Relaxed structures: Pna21 ZnCl2(010) on P63/mmc InGaO3(10-10)

2 cells of ZnCl2(010) on 2 of InGaO3(10-10), with [100] along [1-210]; the film is strained by +4.3% and −0.7% in the plane and −1.8% along its normal. The learned potential PET-MAD placed the film on the substrate, for up to three pairs of terminations. DFT then relaxed up to 6 Å on each side of the interface, with the rest of the substrate held and the rest of the film rigid, and the same atoms of each slab alone.

The strained slab of Pna21 ZnCl2(010) alone (40 Cl and 20 Zn atoms), relaxed in r2SCAN+rVV10:
60
Lattice="6.643 0 0 0 12.0271 0 0 0 32" pbc="T T F"
Cl 3.455 5.449 7.14
Cl 4.543 9.088 7.385
Cl 0.422 6.593 7.716
Cl 0.321 0.061 7.902
Zn 4.902 6.804 8.168
Zn 5.154 10.883 8.447
Zn 1.996 5.704 9.179
Cl 3.825 0.384 9.388
Cl 1.723 3.424 9.513
Cl 1.674 9.415 9.648
Zn 1.7 11.672 9.708
Cl 3.836 6.718 10.151
Cl 0.697 6.328 11.276
Zn 0.768 2.836 11.475
Cl 5.216 3.422 11.478
Cl 0.807 0.514 11.562
Zn 0.799 8.518 11.586
Cl 5.345 9.522 11.561
Cl 4.167 0.418 13.33
Zn 4.088 2.693 13.32
Cl 1.944 3.435 13.328
Cl 4.167 6.432 13.33
Zn 4.088 8.706 13.32
Cl 1.944 9.449 13.328
Cl 0.724 0.428 15.201
Cl 5.131 3.426 15.206
Zn 5.216 5.699 15.214
Cl 0.724 6.442 15.201
Cl 5.131 9.439 15.206
Zn 5.216 11.713 15.214
Cl 4.046 0.424 17.025
Cl 1.806 3.431 17.024
Zn 1.892 5.706 17.013
Cl 4.046 6.438 17.025
Cl 1.806 9.445 17.024
Zn 1.892 11.719 17.013
Cl 0.848 0.425 18.9
Zn 0.767 2.701 18.914
Cl 5.264 3.434 18.908
Cl 0.848 6.439 18.9
Zn 0.767 8.714 18.914
Cl 5.264 9.448 18.908
Cl 4.174 0.399 20.693
Zn 4.094 2.67 20.707
Cl 1.947 3.43 20.732
Cl 4.174 6.413 20.693
Zn 4.094 8.683 20.707
Cl 1.947 9.443 20.732
Cl 5.085 3.403 22.615
Zn 5.187 5.681 22.611
Cl 5.085 9.416 22.615
Zn 5.187 11.694 22.611
Cl 0.646 0.476 22.702
Cl 0.646 6.49 22.702
Zn 1.974 5.225 24.024
Zn 1.974 11.238 24.024
Cl 3.873 0.365 24.339
Cl 3.873 6.379 24.339
Cl 1.432 3.369 24.86
Cl 1.432 9.383 24.86

The interface (40 Cl, 28 Ga, 28 In, 84 O and 20 Zn atoms), relaxed in r2SCAN+rVV10:
200
Lattice="6.643 0 0 0 12.0271 0 0 0 51.2" pbc="T T F"
O 1.665 1.183 6.511
O 4.986 1.183 6.511
O 1.665 4.82 6.503
O 4.987 4.82 6.503
Ga 1.663 3.003 6.854
Ga 4.985 3.003 6.854
In 0.003 0.187 7.549
In 3.324 0.187 7.549
In 0.003 5.812 7.547
In 3.325 5.812 7.547
O -0.001 9.025 7.641
O 3.321 9.025 7.641
O 0.002 3.008 7.741
O 3.324 3.008 7.741
O 1.663 6.902 8.373
O 4.984 6.902 8.373
Ga 1.66 9.018 8.396
Ga 4.982 9.018 8.396
O 1.664 11.135 8.38
O 4.985 11.135 8.38
O 0.002 1.067 9.551
O 3.323 1.067 9.551
Ga 0 3.006 9.629
Ga 3.322 3.006 9.629
O 0.001 4.945 9.551
O 3.323 4.945 9.551
In 1.662 6.059 10.42
In 4.983 6.059 10.42
O 1.66 9.018 10.366
O 4.981 9.018 10.366
In 1.662 11.98 10.422
In 4.983 11.98 10.422
O 1.661 3.007 10.485
O 4.983 3.007 10.485
Ga 0 9.019 11.348
Ga 3.321 9.019 11.348
O 0.001 7.069 11.382
O 3.322 7.069 11.382
O 0.001 10.968 11.383
O 3.322 10.968 11.383
O 1.661 1.052 12.349
O 4.982 1.052 12.349
Ga 1.661 3.007 12.349
Ga 4.982 3.007 12.349
O 1.661 4.962 12.349
O 4.982 4.962 12.349
In 0 0 13.308
In 3.322 0 13.308
O 0 3.007 13.308
O 3.322 3.007 13.308
In 0 6.014 13.308
In 3.322 6.014 13.308
O 0 9.02 13.308
O 3.322 9.02 13.308
O 1.661 7.065 14.267
O 4.982 7.065 14.267
Ga 1.661 9.02 14.267
Ga 4.982 9.02 14.267
O 1.661 10.976 14.267
O 4.982 10.976 14.267
O 0 1.052 15.226
O 3.322 1.052 15.226
Ga 0 3.007 15.226
Ga 3.322 3.007 15.226
O 0 4.962 15.226
O 3.322 4.962 15.226
In 1.661 0 16.184
In 4.982 0 16.184
O 1.661 3.007 16.184
O 4.982 3.007 16.184
In 1.661 6.014 16.184
In 4.982 6.014 16.184
O 1.661 9.02 16.184
O 4.982 9.02 16.184
O 0 7.065 17.143
O 3.322 7.065 17.143
Ga 0 9.02 17.143
Ga 3.322 9.02 17.143
O 0 10.976 17.143
O 3.322 10.976 17.143
O 1.661 1.052 18.102
O 4.982 1.052 18.102
Ga 1.661 3.007 18.102
Ga 4.982 3.007 18.102
O 1.661 4.962 18.102
O 4.982 4.962 18.102
In 0 0 19.061
In 3.322 0 19.061
O 0 3.007 19.061
O 3.322 3.007 19.061
In 0 6.014 19.061
In 3.322 6.014 19.061
O 0 9.02 19.061
O 3.322 9.02 19.061
O 1.661 7.065 20.02
O 4.982 7.065 20.02
Ga 1.661 9.02 20.02
Ga 4.982 9.02 20.02
O 1.661 10.976 20.02
O 4.982 10.976 20.02
O 0.015 1.067 20.969
O 3.31 1.057 20.992
Ga 0.004 3.014 21.007
Ga 3.315 3.012 20.998
O 3.312 4.959 20.976
O 6.641 4.967 21.001
In 1.643 0.007 21.935
In 5.005 0.025 21.92
O 4.977 3.008 21.942
In 4.972 5.997 21.94
O 1.661 9.032 21.893
O 5.01 9.014 21.918
O 1.665 3.05 21.994
In 1.659 5.975 21.969
O 3.312 7.126 22.751
Ga 0.041 8.968 22.828
Ga 3.322 9.077 22.759
O 6.636 10.919 22.817
O 3.33 11.015 22.886
O 6.642 7.021 22.966
O 1.516 0.944 23.91
O 5.153 0.982 23.871
Ga 1.662 2.981 23.935
Ga 4.956 2.99 23.879
O 4.746 5.017 23.903
O 1.798 5.125 24.049
O 6.626 3.366 24.583
O 3.289 8.919 24.643
In 3.373 0.198 24.74
O 3.32 2.589 24.665
O 0.189 9.181 24.744
In 3.345 6.4 24.771
In 0 11.802 24.826
In 6.54 5.667 24.858
Ga 5.044 9.05 25.436
O 5.098 7.239 25.634
Ga 1.771 9.073 25.714
O 4.924 10.862 25.704
O 1.884 11.007 25.898
O 1.907 7.24 26.173
Cl 6.572 1.175 27.161
Cl 2.761 3.97 27.368
Cl 6.275 5.187 27.371
Zn 1.679 6.051 27.665
Zn 1.53 11.76 27.662
Cl 1.128 9.47 28.272
Cl 3.023 0.564 29.107
Zn 2.866 2.858 29.333
Cl 2.508 6.512 29.732
Cl 4.726 9.484 29.735
Cl 4.997 3.513 29.834
Zn 2.612 8.734 29.931
Cl 1.659 3.335 31.227
Cl 6.043 0.395 31.55
Zn 6.141 2.669 31.549
Cl 5.972 6.461 31.515
Zn 5.995 8.723 31.498
Cl 1.48 9.521 31.704
Cl 2.855 0.428 33.441
Cl 5.082 3.432 33.432
Zn 5.001 5.708 33.446
Cl 2.855 6.441 33.441
Cl 5.082 9.446 33.432
Zn 5.001 11.722 33.446
Zn 1.679 5.7 35.248
Zn 1.679 11.714 35.248
Cl 6.177 0.429 35.256
Cl 1.758 3.425 35.259
Cl 6.177 6.442 35.256
Cl 1.758 9.439 35.259
Cl 2.721 0.419 37.134
Zn 2.807 2.693 37.142
Cl 4.957 3.435 37.13
Cl 2.721 6.433 37.134
Zn 2.807 8.707 37.142
Cl 4.957 9.449 37.13
Zn 6.126 2.699 38.941
Zn 6.126 8.713 38.941
Cl 6.04 0.425 38.952
Cl 1.636 3.432 38.953
Cl 6.04 6.439 38.952
Cl 1.636 9.445 38.953
Cl 5.101 3.438 40.844
Cl 5.101 9.451 40.844
Cl 2.948 0.464 40.935
Zn 5.089 5.711 40.888
Cl 2.948 6.478 40.935
Zn 5.089 11.725 40.888
Cl 6.259 0.495 42.657
Zn 1.751 5.723 42.733
Cl 6.259 6.508 42.657
Zn 1.751 11.736 42.733
Cl 1.735 3.457 42.761
Cl 1.735 9.471 42.761
Zn 3.401 2.614 44.031
Zn 3.401 8.627 44.031
Cl 2.745 0.545 44.605
Cl 2.745 6.558 44.605
Cl 5.126 3.625 44.679
Cl 5.126 9.638 44.679

The strained slab of Pna21 ZnCl2(010) alone (40 Cl and 20 Zn atoms), relaxed in r2SCAN+rVV10:
60
Lattice="6.643 0 0 0 12.0271 0 0 0 30.24" pbc="T T F"
Cl 6.028 0.626 6.664
Cl 1.736 3.561 6.746
Cl 6.031 6.644 6.661
Cl 1.737 9.573 6.745
Zn 1.103 5.628 7.327
Zn 1.102 11.639 7.329
Cl 2.763 0.458 8.588
Zn 2.742 2.725 8.605
Cl 2.765 6.472 8.587
Zn 2.743 8.739 8.605
Cl 4.874 3.512 8.673
Cl 4.875 9.525 8.673
Zn 6.047 2.703 10.43
Cl 1.548 3.473 10.407
Zn 6.047 8.716 10.43
Cl 1.549 9.488 10.406
Cl 6.031 0.43 10.476
Cl 6.031 6.444 10.476
Cl 2.858 0.425 12.371
Cl 5.086 3.43 12.362
Zn 5.005 5.705 12.376
Cl 2.858 6.439 12.371
Cl 5.086 9.443 12.362
Zn 5.005 11.719 12.376
Cl 6.181 0.426 14.186
Cl 1.761 3.423 14.189
Zn 1.683 5.697 14.178
Cl 6.181 6.44 14.186
Cl 1.761 9.436 14.189
Zn 1.683 11.711 14.178
Cl 2.725 0.417 16.064
Zn 2.81 2.69 16.072
Cl 4.961 3.433 16.059
Cl 2.725 6.43 16.064
Zn 2.81 8.704 16.072
Cl 4.961 9.446 16.059
Cl 6.043 0.423 17.882
Zn 6.129 2.697 17.871
Cl 1.64 3.429 17.883
Cl 6.043 6.436 17.882
Zn 6.129 8.71 17.871
Cl 1.64 9.443 17.883
Cl 5.105 3.435 19.774
Zn 5.093 5.708 19.818
Cl 5.105 9.449 19.774
Zn 5.093 11.722 19.818
Cl 2.951 0.462 19.864
Cl 2.951 6.475 19.864
Cl 6.262 0.492 21.587
Cl 6.262 6.506 21.587
Cl 1.738 3.455 21.69
Zn 1.754 5.72 21.662
Cl 1.738 9.468 21.69
Zn 1.754 11.733 21.662
Zn 3.405 2.611 22.961
Zn 3.405 8.624 22.961
Cl 2.749 0.542 23.535
Cl 2.749 6.556 23.535
Cl 5.13 3.622 23.609
Cl 5.13 9.636 23.609
